NaLi3Sr2O4 (Cm)

This crystal was derived from Na2SrO2 (P-3m1; itself a constructed crystal) by replacing 75% of the Na by Li in an ordered pattern.

Method
We optimised the atoms and lattice with plane-wave PBEsol in our DFT code, keeping the symmetry. We then ran the hybrid HSE06 (our DFT code) on the result. For comparison we relaxed it with the machine-learned potential SevenNet-0.

Computing times, on virtual CPUs of a shared AMD EPYC server
Method | k-points | One run
PBEsol (our DFT code) | 7×7×7 | 65 s on 1 CPU
r2SCAN (our DFT code) | 7×7×7 | 51 s on 1 CPU
mTASK (VASP) | 7×7×7 | not given
B3PW91 (VASP) | 4×4×4 | not given
HSE06 (our DFT code) | 4×4×4 | 60 s on 1 CPU
RPA@r2SCAN (VASP) | n/a | not given
HSE06+BSE (VASP) | 6×6×6 | not given
SevenNet-0 | n/a | under 1 s on 1 CPU
One run is the wall time to compute the 10-atom cell from scratch, at fixed geometry with those k-points, plus any analysis of its bands, orbitals and charges, which differs between methods. The time of a method with +BSE in its name includes its semilocal bands and screening, but not the run whose gap it borrows. The RPA's time for a cell covers about twenty starts of its program, on the primitive cell and several k-meshes, which count as one run.

Structure
{"space_group": "Cm (No. 8)", "abc_angstrom": [12.941, 3.501, 6.321], "angles": [90, 116.84, 90], "sites": [["O", "2a", 0.1291, 0, 0.4837], ["O", "2a", 0.6313, 0, 0.9458], ["O", "2a", 0.8867, 0, 0.5993], ["O", "2a", 0.3627, 0, 0.0295], ["Li", "2a", 0.3125, 0, 0.6789], ["Li", "2a", 0.795, 0, 0.0532], ["Na", "2a", 0.7032, 0, 0.3623], ["Li", "2a", 0.1804, 0, 0.8363], ["Sr", "2a", 0.0069, 0, 0.0118], ["Sr", "2a", 0.4923, 0, 0.499]]}

Properties
Property | PBEsol | HSE06 | SevenNet-0
Band gap (eV) | 3.49 | 5.10 | n/a
Formation energy (eV/atom) | −2.077 | n/a | −2.052
Volume per atom (Å³) | 12.78 | n/a | 13.28
Mean static permittivity | 12.5 | n/a | n/a
Bulk modulus (GPa) | 74 | n/a | 65

In PBEsol the gap is direct in this ordered cell; the valence edge is mainly O p; the conduction edge is mainly Sr s, O s and Li s. Excitons were added by the Bethe-Salpeter equation (HSE06+BSE, in VASP), on PBEsol bands moved rigidly to the gap of HSE06. The equation's k-mesh and limited bands can put its refractive index 5% off, or 10% near the absorption edge. HSE06's gap is often 1 to 3 eV too narrow in a wide-gap crystal, and about 1 eV in a thin film, which puts the excitons too low by as much, and an index up to 15% too high. In HSE06+BSE, the mean refractive index at 589 nm is 1.93.

Stability
At 0 K, PBEsol finds no imaginary vibration at the zone centre. Its PBEsol energy of mixing from Na2SrO2 and Li2SrO2 in the P-3m1 structure is +23 meV/atom. The RPA's numerical error is about 5 meV per atom in a crystal with a clear gap and 15 in one without, or at times three times that, so it doesn't resolve smaller differences. In RPA@r2SCAN (VASP), at the PBEsol geometry and so with some strain energy, this crystal's formation energy from the elements is −2.266 eV/atom, and its energy of mixing from Na2SrO2 and Li2SrO2 in the P-3m1 structure is 24.4 meV/atom.